Relaxed crystal structures

Rb3Er2Cl9 (P-3m1), relaxed in r2SCAN+rVV10:
{"group": "P-3m1", "cell": {"a": 7.253, "c": 9.075}, "sites": [["Rb", "1a", 0, 0, 0], ["Rb", "2d", "1/3", "2/3", 0.3591], ["Er", "2d", "1/3", "2/3", 0.8153], ["Cl", "3e", 0.5, 0, 0], ["Cl", "6i", 0.1638, 0.8362, 0.671]]}

RbErMgCl6 (P312), relaxed in r2SCAN+rVV10:
{"group": "P312", "cell": {"a": 6.649, "c": 7.087}, "sites": [["Rb", "1a", 0, 0, 0], ["Mg", "1d", "1/3", "2/3", 0.5], ["Er", "1f", "2/3", "1/3", 0.5], ["Cl", "6l", 0.3671, 0.9887, 0.2936]]}

RbErMgBr6 (P312), relaxed in r2SCAN+rVV10:
{"group": "P312", "cell": {"a": 7.03, "c": 7.383}, "sites": [["Rb", "1a", 0, 0, 0], ["Mg", "1d", "1/3", "2/3", 0.5], ["Er", "1f", "2/3", "1/3", 0.5], ["Br", "6l", 0.3671, 0.9908, 0.2872]]}

RbErMgBr6 (P312), relaxed in r2SCAN+rVV10:
{"group": "P312", "cell": {"a": 6.836, "c": 8.343}, "sites": [["Rb", "1c", "1/3", "2/3", 0], ["Mg", "1d", "1/3", "2/3", 0.5], ["Er", "1f", "2/3", "1/3", 0.5], ["Br", "6l", 0.3412, 0.9914, 0.3141]]}

RbErHgCl6 (P312), relaxed in r2SCAN+rVV10:
{"group": "P312", "cell": {"a": 6.879, "c": 6.934}, "sites": [["Rb", "1a", 0, 0, 0], ["Er", "1d", "1/3", "2/3", 0.5], ["Hg", "1f", "2/3", "1/3", 0.5], ["Cl", "6l", 0.0072, 0.3801, 0.7206]]}

RbErBeCl6 (P3), relaxed in r2SCAN+rVV10:
{"group": "P3", "cell": {"a": 6.6, "c": 7.011}, "sites": [["Rb", "1a", 0, 0, 0], ["Be", "1b", "1/3", "2/3", 0.3045], ["Er", "1c", "2/3", "1/3", 0.5344], ["Cl", "3d", 0.413, 0.9895, 0.2556], ["Cl", "3d", 0.6468, 0.9897, 0.6945]]}

RbErBeCl6 (P1), no spin, relaxed in r2SCAN+rVV10:
{"group": "P1", "cell": {"a": 6.684, "b": 6.226, "c": 6.626, "alpha": 85, "beta": 89.16, "gamma": 117.49}, "sites": [["Rb", "1a", 0.02, 0, 0], ["Be", "1a", 0.2883, 0.6085, 0.3358], ["Er", "1a", 0.6328, 0.3847, 0.4878], ["Cl", "1a", 0.4022, 0.9697, 0.3148], ["Cl", "1a", -0.0275, 0.4416, 0.2285], ["Cl", "1a", 0.4906, 0.5392, 0.1483], ["Cl", "1a", 0.6183, 1.1488, 0.8123], ["Cl", "1a", -0.1143, 0.8139, 0.5514], ["Cl", "1a", 0.2886, 0.4536, 0.6164]]}

RbErCdCl6 (P312), relaxed in r2SCAN+rVV10:
{"group": "P312", "cell": {"a": 6.603, "c": 7.961}, "sites": [["Rb", "1c", "1/3", "2/3", 0], ["Cd", "1d", "1/3", "2/3", 0.5], ["Er", "1f", "2/3", "1/3", 0.5], ["Cl", "6l", 0.3506, 0.0026, 0.311]]}

RbLi2ErCl6 (P312), relaxed in r2SCAN+rVV10:
{"group": "P312", "cell": {"a": 6.46, "c": 7.777}, "sites": [["Rb", "1a", 0, 0, 0], ["Li", "1b", 0, 0, 0.5], ["Li", "1d", "1/3", "2/3", 0.5], ["Er", "1f", "2/3", "1/3", 0.5], ["Cl", "6l", 0.3309, 0.9957, 0.3162]]}

RbLi2ErBr4Cl2 (C2), relaxed in r2SCAN+rVV10:
{"group": "C2", "cell": {"a": 6.727, "b": 11.567, "c": 8.005, "beta": 95.66}, "sites": [["Rb", "2a", 0, 0, 0], ["Li", "2b", 0, 0.0013, 0.5], ["Li", "2b", 0, 0.3403, 0.5], ["Er", "2b", 0, 0.6649, 0.5], ["Cl", "4c", 0.31, -0.001, 0.333], ["Br", "4c", 0.8115, 0.1705, 0.3002], ["Br", "4c", 0.8068, 0.8325, 0.2993]]}
